Relaxed structures from a DFT study of these cases:
- HfCl4 adsorbed on a full inhibitor layer of aniline (bound by aniline + OH* → C6H6N* + H2O; 3.8 per nm²) on a disordered RuO2 layer on Ru(0001), with 3.8 OH per nm² (a model of ruthenium's native oxide)
- the reaction [C6H6N]* + HfCl4 → Cl* + [C6H6N]HfCl3 at a full inhibitor layer of aniline (bound by aniline + OH* → C6H6N* + H2O; 3.8 per nm²) on a disordered RuO2 layer on Ru(0001), with 3.8 OH per nm² (a model of ruthenium's native oxide)
- the reaction HfCl4 → HfCl3* + Cl* at a full inhibitor layer of aniline (bound by aniline + OH* → C6H6N* + H2O; 3.8 per nm²) on a disordered RuO2 layer on Ru(0001), with 3.8 OH per nm² (a model of ruthenium's native oxide)
- HfCl4 adsorbed on a full inhibitor layer of aniline (bound by aniline + OH* → C6H6N* + H2O; 3.8 per nm²), less one molecule per cell, on a disordered RuO2 layer on Ru(0001), with 3.8 OH per nm² (a model of ruthenium's native oxide)
- the reaction HfCl4 → HfCl3* + Cl* at a full inhibitor layer of aniline (bound by aniline + OH* → C6H6N* + H2O; 3.8 per nm²), less one molecule per cell, on a disordered RuO2 layer on Ru(0001), with 3.8 OH per nm² (a model of ruthenium's native oxide)

They can include metastable forms and reference structures, such as a clean host or a free molecule. Learned potentials proposed many of the starting structures, and made any amorphous part.

A slab (C36Cl4H36HfN6O29Ru91, net moment 2.3 μB), relaxed in r2SCAN+rVV10 with the first 25 atoms held:
203
Lattice="13.485 0 0 -6.7425 11.6784 0 0 0 30" pbc="T T F"
Ru 1.348 0.779 6
Ru 4.045 0.779 6
Ru 6.742 0.779 6
Ru 9.439 0.779 6
Ru 12.136 0.779 6
Ru 0 3.114 6
Ru 2.697 3.114 6
Ru 5.394 3.114 6
Ru 8.091 3.114 6
Ru 10.788 3.114 6
Ru -1.349 5.45 6
Ru 1.348 5.45 6
Ru 4.045 5.45 6
Ru 6.742 5.45 6
Ru 9.439 5.45 6
Ru -2.697 7.786 6
Ru 0 7.786 6
Ru 2.697 7.786 6
Ru 5.394 7.786 6
Ru 8.091 7.786 6
Ru -4.046 10.121 6
Ru -1.349 10.121 6
Ru 1.348 10.121 6
Ru 4.045 10.121 6
Ru 6.742 10.121 6
Ru 5.379 1.557 8.044
Ru -1.352 3.901 8.037
Ru 1.339 3.898 8.021
Ru 4.032 3.9 8.045
Ru 6.743 3.873 8.037
Ru 9.425 3.879 8.012
Ru -2.678 6.229 8.026
Ru -0.023 6.247 8.034
Ru 2.724 6.241 8.044
Ru 8.085 6.248 8.047
Ru -1.356 8.567 8.044
Ru 1.356 8.57 8.032
Ru 6.744 8.556 8.028
Ru -5.377 10.917 8.042
Ru -2.705 10.908 8.038
Ru 0.006 1.542 8.074
Ru 8.1 1.545 8.077
Ru 10.797 1.535 8.057
Ru 2.679 1.562 8.077
Ru 5.405 6.226 8.061
Ru -4.043 8.552 8.059
Ru 4.081 8.588 8.087
Ru -0.003 10.896 8.052
Ru 2.713 10.873 8.076
Ru 5.393 10.915 8.068
Ru 9.448 5.436 10.031
Ru 1.335 5.522 10.019
Ru 6.68 0.756 10.118
Ru 5.45 3.07 10.103
Ru 10.706 3.057 10.052
Ru -0.048 3.186 10.068
Ru 2.572 3.164 10.141
Ru 6.781 5.37 10.087
Ru 4.09 5.468 10.133
Ru -2.7 7.725 10.109
Ru -0.02 7.807 10.099
Ru 2.771 7.794 10.11
Ru 1.252 10.043 10.127
Ru -3.964 10.073 10.119
Ru -1.302 10.149 10.126
Ru 6.818 10.211 10.052
Ru 1.33 0.818 10.192
Ru 9.462 0.828 10.176
Ru 12.181 0.849 10.21
Ru 4.03 0.873 10.16
Ru 8.092 3.019 10.188
Ru -1.31 5.454 10.191
Ru 5.424 7.704 10.188
Ru 8.156 7.783 10.162
Ru 4.231 10.076 10.286
O 2.574 10.758 11.401
O 9.474 2.384 11.609
O -0.724 4.242 11.76
O 9.525 5.096 11.933
O -2.918 9.837 11.894
O 6.494 0.75 12.039
O 1.142 6.036 11.977
O 4.015 1.385 12.082
O 2.219 3.41 12.104
O 6.907 4.854 12.096
O 2.938 7.972 12.094
O 1.325 1.005 12.245
O 12.012 1.248 12.162
O 4.045 5.351 12.245
O 5.611 7.466 12.16
O 8.385 7.617 12.207
Ru 6.812 8.967 12.246
O 5.063 10.016 12.229
Ru 4.15 3.337 12.3
Ru 6.483 11.45 12.382
Ru 6.653 2.739 12.453
Ru -3.887 11.556 12.456
Ru -0.327 7.426 12.611
Ru 1.587 9.347 12.626
Ru -2.171 5.449 12.747
Ru -3.055 7.985 12.682
Ru -0.943 10.485 12.723
O -5.459 10.329 12.927
Ru 0.855 4.479 13.116
Ru 8.216 5.784 13.254
Ru 5.7 5.903 13.342
Ru 2.594 6.408 13.259
O -1.425 8.683 13.512
Ru 9.104 2.971 13.566
O 5.384 3.801 13.713
O 10.93 3.786 13.679
O 0.652 10.585 13.69
H 7.719 0.85 13.776
O -0.546 5.797 13.774
O 1.193 7.822 13.804
O 0.118 2.98 13.911
O -3.446 6.463 13.863
H 4.389 7.953 14.002
N -2.536 11.281 14.024
N 7.482 1.8 14.089
Ru 11.974 2.109 14.145
O 10.125 1.527 14.158
H 4.593 0.501 14.319
N 12.565 0.112 14.393
N 4.273 7.008 14.379
H -4.473 9.425 14.433
H 4.949 11.262 14.385
H 3.031 4.124 14.495
O 7.013 6.68 14.484
O 8.322 4.298 14.551
N 2.266 4.799 14.58
C -3.651 9.394 15.14
C -2.685 10.407 15.128
H 1.284 1.3 15.239
C 7.233 1.726 15.484
C 6.61 11.382 15.482
H 5.818 3.323 15.598
H 8.629 0.104 15.679
H 10.525 4.59 15.667
H 0.564 6.529 15.727
H 2.785 8.753 15.683
C 1.004 0.44 15.84
C 4.143 7.089 15.793
C 1.799 4.778 15.912
H 5.358 9.697 15.962
N 11.956 2.332 16.055
H -4.386 7.646 16.116
C -3.631 8.423 16.136
C 7.948 0.758 16.208
C 6.357 2.577 16.16
H 5.458 5.446 16.21
C 6.231 10.275 16.247
C -1.75 10.47 16.164
H -0.998 11.25 16.16
C 3.326 8.081 16.343
H 2.949 3.026 16.393
C 0.881 5.722 16.375
H 12.524 1.617 16.505
C 4.798 6.194 16.634
C 10.507 4.198 16.673
C 2.22 3.747 16.757
C 1.71 0.095 16.983
C 11.241 3.036 16.98
C -2.646 8.438 17.113
C -1.72 9.48 17.133
H 2.585 0.667 17.268
H 9.186 5.703 17.398
C 6.95 9.934 17.383
C 6.184 2.445 17.531
C 7.793 0.664 17.582
C 9.775 4.832 17.66
C 0.371 5.603 17.658
C 3.17 8.173 17.718
H -2.593 7.634 17.839
C -5.433 10.693 17.762
H -0.943 9.512 17.89
H 5.484 3.101 18.039
C 1.709 3.643 18.042
H -0.358 6.327 18.001
C 4.631 6.29 18.01
H 6.641 9.076 17.969
H 2.523 8.938 18.132
H 1.629 11.608 18.132
C 6.903 1.499 18.251
C 11.252 2.576 18.319
C 0.776 4.569 18.496
H 11.832 1.69 18.561
C 3.82 7.275 18.559
H -4.875 10.434 18.65
H 2.036 2.835 18.686
H 5.149 5.591 18.658
C 9.775 4.359 18.971
H 6.776 1.414 19.324
C 10.533 3.233 19.295
H 0.36 4.483 19.493
H 3.69 7.341 19.633
H 9.19 4.861 19.732
Cl 8.727 7.925 20.146
H 10.547 2.861 20.313
Cl -2.625 11.101 20.282
Cl -0.962 7.691 20.43
Hf -2.842 8.911 20.967
Cl -3.009 8.925 23.259

A slab (C36Cl4H36HfN6O29Ru91, net moment 2.5 μB), relaxed in r2SCAN+rVV10 with the first 25 atoms held:
203
Lattice="13.485 0 0 -6.7425 11.6784 0 0 0 30" pbc="T T F"
Ru 1.348 0.779 6
Ru 4.045 0.779 6
Ru 6.742 0.779 6
Ru 9.439 0.779 6
Ru 12.136 0.779 6
Ru 0 3.114 6
Ru 2.697 3.114 6
Ru 5.394 3.114 6
Ru 8.091 3.114 6
Ru 10.788 3.114 6
Ru -1.349 5.45 6
Ru 1.348 5.45 6
Ru 4.045 5.45 6
Ru 6.742 5.45 6
Ru 9.439 5.45 6
Ru -2.697 7.786 6
Ru 0 7.786 6
Ru 2.697 7.786 6
Ru 5.394 7.786 6
Ru 8.091 7.786 6
Ru -4.046 10.121 6
Ru -1.349 10.121 6
Ru 1.348 10.121 6
Ru 4.045 10.121 6
Ru 6.742 10.121 6
Ru 5.38 1.556 8.042
Ru -1.351 3.902 8.037
Ru 1.34 3.899 8.02
Ru 4.032 3.9 8.043
Ru 6.743 3.874 8.036
Ru 9.425 3.879 8.012
Ru -2.678 6.229 8.026
Ru -0.024 6.248 8.035
Ru 2.724 6.241 8.044
Ru 8.085 6.248 8.046
Ru -1.354 8.567 8.046
Ru 1.356 8.57 8.033
Ru 6.743 8.556 8.031
Ru -5.378 10.917 8.041
Ru -2.706 10.904 8.039
Ru 0.005 1.542 8.075
Ru 8.1 1.545 8.076
Ru 10.797 1.535 8.058
Ru 2.679 1.562 8.077
Ru 5.404 6.226 8.061
Ru -4.044 8.553 8.057
Ru 4.081 8.588 8.086
Ru -0.003 10.894 8.054
Ru 2.712 10.873 8.078
Ru 5.393 10.915 8.068
Ru 9.447 5.439 10.031
Ru 1.333 5.521 10.019
Ru 6.68 0.757 10.119
Ru 5.451 3.069 10.099
Ru 10.706 3.058 10.051
Ru -0.049 3.188 10.069
Ru 2.572 3.165 10.142
Ru 6.781 5.371 10.086
Ru 4.09 5.468 10.132
Ru -2.699 7.728 10.106
Ru -0.019 7.806 10.104
Ru 2.771 7.793 10.111
Ru 1.251 10.042 10.13
Ru -3.97 10.074 10.118
Ru -1.304 10.149 10.131
Ru 6.818 10.223 10.058
Ru 1.327 0.822 10.19
Ru 9.461 0.828 10.177
Ru 4.031 0.872 10.156
Ru 12.182 0.852 10.217
Ru 8.093 3.019 10.187
Ru -1.312 5.456 10.194
Ru 5.423 7.704 10.186
Ru 8.157 7.783 10.158
Ru 4.231 10.074 10.287
O 2.576 10.755 11.402
O 9.475 2.388 11.605
O -0.731 4.236 11.763
O 9.528 5.101 11.935
O -2.902 9.846 11.885
O 6.497 0.757 12.042
O 1.135 6.025 11.981
O 4.016 1.39 12.071
O 2.214 3.409 12.103
O 6.906 4.861 12.098
O 2.933 7.96 12.096
O 1.321 1.013 12.241
O 12.016 1.247 12.165
O 4.046 5.353 12.244
O 5.615 7.468 12.158
O 8.39 7.624 12.203
O 5.063 10.016 12.231
Ru 4.151 3.339 12.288
Ru 6.817 8.97 12.252
Ru 6.484 11.45 12.379
Ru -3.89 11.563 12.438
Ru 6.651 2.746 12.453
Ru -0.327 7.418 12.619
Ru 1.585 9.339 12.628
Ru -2.169 5.454 12.748
Ru -3.044 7.994 12.677
Ru -0.933 10.495 12.725
O -5.451 10.334 12.931
Ru 0.849 4.467 13.12
Ru 8.217 5.793 13.253
Ru 5.698 5.907 13.344
Ru 2.589 6.394 13.259
O -1.414 8.693 13.511
Ru 9.102 2.982 13.56
O 5.381 3.796 13.71
O 10.927 3.794 13.689
O 0.663 10.585 13.692
H 7.719 0.86 13.787
O -0.545 5.791 13.786
O 1.192 7.813 13.81
O 0.108 2.97 13.931
O -3.444 6.474 13.859
H 4.36 7.948 13.98
N -2.529 11.321 14.005
O 10.124 1.528 14.141
N 7.485 1.813 14.093
Ru 11.957 2.114 14.186
H 4.584 0.555 14.274
H -4.328 9.322 14.348
H 4.913 11.259 14.317
N 12.525 0.109 14.411
H 3.054 4.088 14.414
N 4.262 7.008 14.375
O 8.318 4.308 14.549
O 7.014 6.69 14.484
N 2.29 4.755 14.556
C -3.56 9.392 15.115
C -2.699 10.495 15.137
H 5.611 9.31 15.313
C 6.547 11.243 15.442
C 7.239 1.756 15.488
H 5.909 3.424 15.599
H 10.459 4.611 15.599
H 2.762 8.772 15.644
H 8.558 0.07 15.69
H 1.001 1.335 15.718
H 0.571 6.369 15.834
C 4.119 7.108 15.786
C 6.335 9.918 15.843
C 1.909 4.689 15.912
C 0.79 0.334 16.081
N 11.923 2.378 16.085
H -4.175 7.597 16.076
C -3.517 8.455 16.138
C 7.914 0.762 16.216
C 6.414 2.657 16.163
H 5.44 5.478 16.236
H 3.183 2.992 16.283
C 3.291 8.102 16.316
C -1.889 10.701 16.258
H -1.235 11.564 16.292
C 0.986 5.585 16.455
H 12.398 1.619 16.569
C 10.591 4.356 16.638
C 4.771 6.226 16.645
C 2.451 3.675 16.71
C 7.011 9.397 16.929
C 11.373 3.24 16.991
H 6.847 8.364 17.213
C -2.654 8.619 17.211
C -5.305 11.502 17.19
H 9.331 5.921 17.339
C -1.865 9.767 17.281
C 6.241 2.545 17.536
C 7.765 0.688 17.592
C 9.98 5.104 17.626
H 2.175 0.425 17.707
C 3.112 8.201 17.687
C -5.586 10.209 17.65
C 0.608 5.449 17.782
H 5.575 3.236 18.041
C 2.069 3.554 18.038
C 4.59 6.338 18.018
H -2.613 7.874 17.998
H 2.459 8.969 18.084
H -1.206 9.928 18.126
H 1.571 11.613 18.146
H -0.118 6.139 18.198
C 6.92 1.57 18.258
Cl 4.606 11.238 18.317
C 11.591 2.976 18.366
H -4.965 9.778 18.429
C 3.759 7.32 18.546
H 12.236 2.151 18.643
C 1.145 4.441 18.578
H 2.498 2.772 18.656
H 5.111 5.658 18.682
C 10.168 4.812 18.976
H 6.799 1.502 19.333
C 10.999 3.751 19.338
H 0.841 4.346 19.613
H 3.617 7.396 19.617
H 9.673 5.403 19.736
Hf 6.182 10.371 19.815
Cl 7.008 8.189 20.084
H 11.173 3.525 20.383
Cl 0.912 0.339 20.535
Cl 4.746 10.313 21.635

A slab (C36H36N6O29Ru91, net moment 2.3 μB), relaxed in r2SCAN+rVV10 with the first 25 atoms held:
198
Lattice="13.485 0 0 -6.7425 11.6784 0 0 0 27.5" pbc="T T F"
Ru 1.348 0.779 6
Ru 4.045 0.779 6
Ru 6.742 0.779 6
Ru 9.439 0.779 6
Ru 12.136 0.779 6
Ru 0 3.114 6
Ru 2.697 3.114 6
Ru 5.394 3.114 6
Ru 8.091 3.114 6
Ru 10.788 3.114 6
Ru -1.349 5.45 6
Ru 1.348 5.45 6
Ru 4.045 5.45 6
Ru 6.742 5.45 6
Ru 9.439 5.45 6
Ru -2.697 7.786 6
Ru 0 7.786 6
Ru 2.697 7.786 6
Ru 5.394 7.786 6
Ru 8.091 7.786 6
Ru -4.046 10.121 6
Ru -1.349 10.121 6
Ru 1.348 10.121 6
Ru 4.045 10.121 6
Ru 6.742 10.121 6
Ru 5.379 1.556 8.044
Ru -1.351 3.901 8.037
Ru 1.339 3.898 8.02
Ru 4.032 3.9 8.044
Ru 6.743 3.873 8.037
Ru 9.425 3.879 8.012
Ru -2.678 6.229 8.026
Ru -0.023 6.248 8.034
Ru 2.725 6.241 8.044
Ru 8.085 6.248 8.047
Ru -1.355 8.567 8.045
Ru 1.356 8.57 8.033
Ru 6.744 8.556 8.029
Ru -5.377 10.917 8.041
Ru -2.705 10.907 8.038
Ru 0.005 1.542 8.074
Ru 8.1 1.545 8.077
Ru 10.797 1.535 8.057
Ru 2.679 1.562 8.078
Ru 5.404 6.226 8.061
Ru -4.044 8.552 8.059
Ru 4.081 8.589 8.087
Ru -0.003 10.895 8.052
Ru 2.712 10.873 8.076
Ru 5.392 10.916 8.069
Ru 9.448 5.438 10.032
Ru 1.335 5.522 10.019
Ru 6.68 0.755 10.119
Ru 5.449 3.07 10.103
Ru 10.706 3.056 10.052
Ru -0.048 3.187 10.069
Ru 2.574 3.165 10.141
Ru 6.781 5.369 10.087
Ru 4.09 5.468 10.133
Ru -2.7 7.726 10.108
Ru -0.021 7.807 10.1
Ru 2.772 7.795 10.11
Ru 1.252 10.043 10.128
Ru -3.964 10.074 10.118
Ru -1.303 10.15 10.126
Ru 6.818 10.212 10.053
Ru 1.328 0.818 10.192
Ru 9.462 0.827 10.175
Ru 4.029 0.872 10.162
Ru 12.181 0.851 10.213
Ru 8.092 3.018 10.187
Ru -1.31 5.456 10.189
Ru 5.425 7.704 10.187
Ru 8.156 7.784 10.161
Ru 4.231 10.076 10.287
O 2.575 10.759 11.402
O 9.475 2.384 11.607
O -0.722 4.245 11.759
O 9.53 5.094 11.934
O -2.917 9.837 11.891
O 6.497 0.751 12.04
O 1.141 6.041 11.978
O 4.015 1.388 12.081
O 2.218 3.413 12.104
O 6.909 4.854 12.098
O 2.939 7.974 12.093
O 1.323 1.006 12.243
O 12.01 1.245 12.167
O 4.045 5.355 12.247
O 5.615 7.465 12.159
O 8.386 7.615 12.206
Ru 6.815 8.967 12.246
O 5.064 10.014 12.231
Ru 4.149 3.34 12.3
Ru 6.483 11.449 12.386
Ru -3.888 11.558 12.449
Ru 6.653 2.742 12.452
Ru -0.328 7.429 12.616
Ru 1.588 9.348 12.626
Ru -2.167 5.453 12.746
Ru -3.051 7.986 12.682
Ru -0.943 10.482 12.722
O -5.456 10.329 12.927
Ru 0.855 4.484 13.117
Ru 8.219 5.783 13.254
Ru 5.703 5.902 13.344
Ru 2.593 6.411 13.259
O -1.424 8.687 13.522
Ru 9.111 2.975 13.563
O 5.384 3.8 13.715
O 10.938 3.785 13.672
O 0.653 10.585 13.691
H 7.721 0.854 13.773
O -0.544 5.8 13.779
O 1.195 7.825 13.806
O 0.123 2.979 13.91
O -3.444 6.465 13.864
H 4.391 7.954 13.991
N -2.531 11.284 14.017
N 7.488 1.805 14.086
Ru 11.981 2.109 14.146
O 10.126 1.534 14.169
H 4.592 0.508 14.305
N 12.572 0.112 14.404
N 4.274 7.011 14.375
H -4.42 9.372 14.358
H 4.955 11.263 14.4
H 3.027 4.13 14.503
O 7.014 6.676 14.487
O 8.327 4.298 14.553
N 2.264 4.808 14.584
C -3.65 9.396 15.123
C -2.715 10.437 15.135
H 1.301 1.293 15.236
C 7.239 1.733 15.48
C 6.613 11.393 15.501
H 5.883 3.381 15.603
H 10.56 4.605 15.648
H 8.576 0.062 15.666
H 0.586 6.561 15.739
H 2.809 8.791 15.656
C 4.137 7.105 15.786
C 1.012 0.446 15.851
C 1.793 4.79 15.916
H 5.345 9.73 16.015
N 11.955 2.335 16.056
H -4.422 7.68 16.122
C 7.923 0.74 16.2
C 6.399 2.616 16.161
H 5.418 5.442 16.221
C -3.688 8.475 16.164
C -1.866 10.575 16.236
C 3.333 8.113 16.325
C 6.222 10.306 16.29
H -1.139 11.378 16.254
H 2.916 3.019 16.388
C 0.89 5.747 16.384
H 12.514 1.618 16.513
C 10.501 4.202 16.647
C 4.769 6.203 16.637
C 2.198 3.749 16.756
C 1.712 0.116 17.002
C 11.215 3.032 16.967
C -2.807 8.583 17.229
H 2.592 0.688 17.275
H 9.164 5.707 17.337
C -1.909 9.65 17.267
C 6.934 9.981 17.434
C 6.23 2.49 17.533
C 7.774 0.652 17.574
C 9.736 4.828 17.613
C 0.378 5.631 17.667
C 3.17 8.217 17.697
C -5.439 10.732 17.802
H 5.557 3.171 18.045
C 1.683 3.645 18.039
C 4.593 6.309 18.011
H -0.337 6.366 18.017
H -2.827 7.854 18.03
H 6.613 9.137 18.034
H 2.534 8.997 18.101
H -1.225 9.759 18.101
H 1.586 11.576 18.12
C 6.919 1.518 18.249
C 11.176 2.556 18.299
C 0.765 4.583 18.498
C 3.796 7.312 18.548
H 11.738 1.662 18.552
H 1.995 2.828 18.679
H 5.092 5.605 18.667
H -4.88 10.479 18.694
C 9.685 4.341 18.917
H 6.797 1.439 19.322
C 10.423 3.206 19.256
H 0.348 4.496 19.494
H 3.659 7.386 19.62
H 9.077 4.838 19.663
H 10.398 2.823 20.269

A slab (C36H36N6O29Ru91, net moment 3.4 μB), relaxed in r2SCAN+rVV10 with the first 25 atoms held:
198
Lattice="13.485 0 0 -6.7425 11.6784 0 0 0 27.5" pbc="T T F"
Ru 1.348 0.779 6
Ru 4.045 0.779 6
Ru 6.742 0.779 6
Ru 9.439 0.779 6
Ru 12.136 0.779 6
Ru 0 3.114 6
Ru 2.697 3.114 6
Ru 5.394 3.114 6
Ru 8.091 3.114 6
Ru 10.788 3.114 6
Ru -1.349 5.45 6
Ru 1.348 5.45 6
Ru 4.045 5.45 6
Ru 6.742 5.45 6
Ru 9.439 5.45 6
Ru -2.697 7.786 6
Ru 0 7.786 6
Ru 2.697 7.786 6
Ru 5.394 7.786 6
Ru 8.091 7.786 6
Ru -4.046 10.121 6
Ru -1.349 10.121 6
Ru 1.348 10.121 6
Ru 4.045 10.121 6
Ru 6.742 10.121 6
Ru 5.378 1.556 8.044
Ru -1.351 3.901 8.038
Ru 1.339 3.898 8.021
Ru 4.033 3.901 8.044
Ru 6.742 3.873 8.038
Ru 9.425 3.879 8.013
Ru -2.678 6.229 8.026
Ru -0.023 6.248 8.034
Ru 2.724 6.241 8.044
Ru 8.085 6.248 8.047
Ru -1.356 8.567 8.045
Ru 1.355 8.57 8.032
Ru 6.744 8.557 8.029
Ru -5.377 10.917 8.04
Ru -2.706 10.907 8.038
Ru 0.005 1.541 8.074
Ru 8.1 1.546 8.076
Ru 10.798 1.535 8.057
Ru 2.679 1.562 8.078
Ru 5.405 6.226 8.061
Ru -4.044 8.552 8.059
Ru 4.081 8.589 8.086
Ru -0.003 10.895 8.052
Ru 2.712 10.873 8.078
Ru 5.392 10.916 8.07
Ru 9.448 5.437 10.032
Ru 1.336 5.522 10.019
Ru 6.68 0.755 10.117
Ru 5.444 3.07 10.104
Ru 10.707 3.056 10.052
Ru -0.047 3.186 10.069
Ru 2.577 3.166 10.14
Ru 6.781 5.369 10.088
Ru 4.09 5.468 10.133
Ru -2.699 7.726 10.108
Ru -0.021 7.807 10.101
Ru 2.771 7.795 10.108
Ru 1.25 10.043 10.127
Ru -3.967 10.073 10.118
Ru -1.304 10.15 10.127
Ru 6.818 10.215 10.054
Ru 1.328 0.819 10.189
Ru 9.461 0.826 10.172
Ru 12.181 0.849 10.214
Ru 4.03 0.871 10.162
Ru 8.093 3.02 10.185
Ru -1.308 5.456 10.191
Ru 5.424 7.704 10.186
Ru 8.157 7.783 10.161
Ru 4.232 10.075 10.287
O 2.575 10.759 11.4
O 9.475 2.38 11.614
O -0.72 4.244 11.756
O 9.526 5.096 11.935
O -2.91 9.838 11.887
O 6.499 0.749 12.039
O 1.142 6.036 11.978
O 4.017 1.384 12.083
O 2.223 3.408 12.103
O 6.91 4.854 12.099
O 2.94 7.975 12.089
O 1.323 1.002 12.241
O 12.004 1.242 12.171
O 4.048 5.35 12.248
O 5.616 7.464 12.157
O 8.386 7.62 12.205
Ru 6.814 8.969 12.246
O 5.063 10.013 12.232
Ru 4.151 3.334 12.308
Ru 6.483 11.448 12.389
Ru -3.887 11.555 12.448
Ru 6.656 2.738 12.454
Ru -0.325 7.425 12.615
Ru 1.589 9.348 12.624
Ru -2.168 5.451 12.744
Ru -3.049 7.987 12.681
Ru -0.939 10.48 12.722
O -5.454 10.328 12.927
Ru 0.859 4.481 13.119
Ru 8.218 5.791 13.252
Ru 5.703 5.905 13.343
Ru 2.598 6.412 13.256
O -1.421 8.685 13.519
Ru 9.123 2.949 13.556
O 5.389 3.792 13.715
O 10.941 3.781 13.662
O 0.655 10.582 13.693
H 7.71 0.839 13.777
O -0.543 5.796 13.778
O 1.2 7.824 13.803
O 0.129 2.981 13.908
O -3.441 6.467 13.862
H 4.392 7.96 13.981
N -2.53 11.278 14.016
N 7.489 1.794 14.086
Ru 11.984 2.106 14.137
O 10.131 1.523 14.202
H 4.591 0.503 14.306
N 12.582 0.109 14.406
N 4.275 7.02 14.37
H -4.42 9.366 14.357
H 4.967 11.257 14.412
H 3.023 4.134 14.515
O 8.344 4.291 14.523
O 7.015 6.675 14.491
N 2.261 4.814 14.586
C -3.65 9.389 15.121
C -2.715 10.43 15.134
H 1.319 1.296 15.206
C 7.245 1.734 15.481
C 6.631 11.402 15.501
H 5.931 3.414 15.602
H 10.53 4.578 15.641
H 2.852 8.845 15.632
H 8.544 0.033 15.672
H 0.616 6.606 15.73
C 1.033 0.458 15.834
C 4.132 7.123 15.779
C 1.78 4.807 15.914
N 11.973 2.344 16.05
H 5.364 9.747 16.045
H -4.423 7.673 16.122
C 7.91 0.73 16.204
C 6.43 2.64 16.162
H 5.362 5.427 16.23
C -3.689 8.469 16.163
C -1.867 10.568 16.235
C 3.349 8.154 16.307
C 6.244 10.325 16.306
H -1.141 11.372 16.254
H 2.857 3.011 16.394
C 0.895 5.785 16.376
H -0.924 1.648 16.506
C 10.476 4.173 16.64
C 4.731 6.207 16.639
C 2.154 3.756 16.757
C 1.74 0.142 16.985
C 11.219 3.021 16.962
H 2.622 0.715 17.246
C -2.809 8.577 17.229
H 9.099 5.644 17.326
C -1.911 9.644 17.267
C 6.263 2.525 17.536
C 6.963 10.015 17.45
C 7.765 0.652 17.58
C 9.693 4.781 17.603
C 0.373 5.681 17.656
C 3.174 8.265 17.678
C -5.407 10.77 17.802
H 5.61 3.224 18.047
C 1.626 3.664 18.036
C 4.543 6.322 18.011
H -0.325 6.435 18.001
H -2.831 7.849 18.031
H 2.556 9.063 18.073
H 6.645 9.179 18.063
H -1.226 9.754 18.101
H 1.561 11.566 18.128
C 6.933 1.541 18.253
C 11.194 2.547 18.296
H 11.78 1.669 18.549
C 0.728 4.624 18.488
C 3.767 7.347 18.537
H 1.913 2.837 18.676
H 5.015 5.605 18.674
H -4.842 10.527 18.694
C 9.656 4.294 18.908
C 10.423 3.179 19.249
H 6.813 1.47 19.328
H 0.302 4.546 19.482
H 3.621 7.426 19.608
H 9.034 4.776 19.653
H 10.406 2.797 20.264
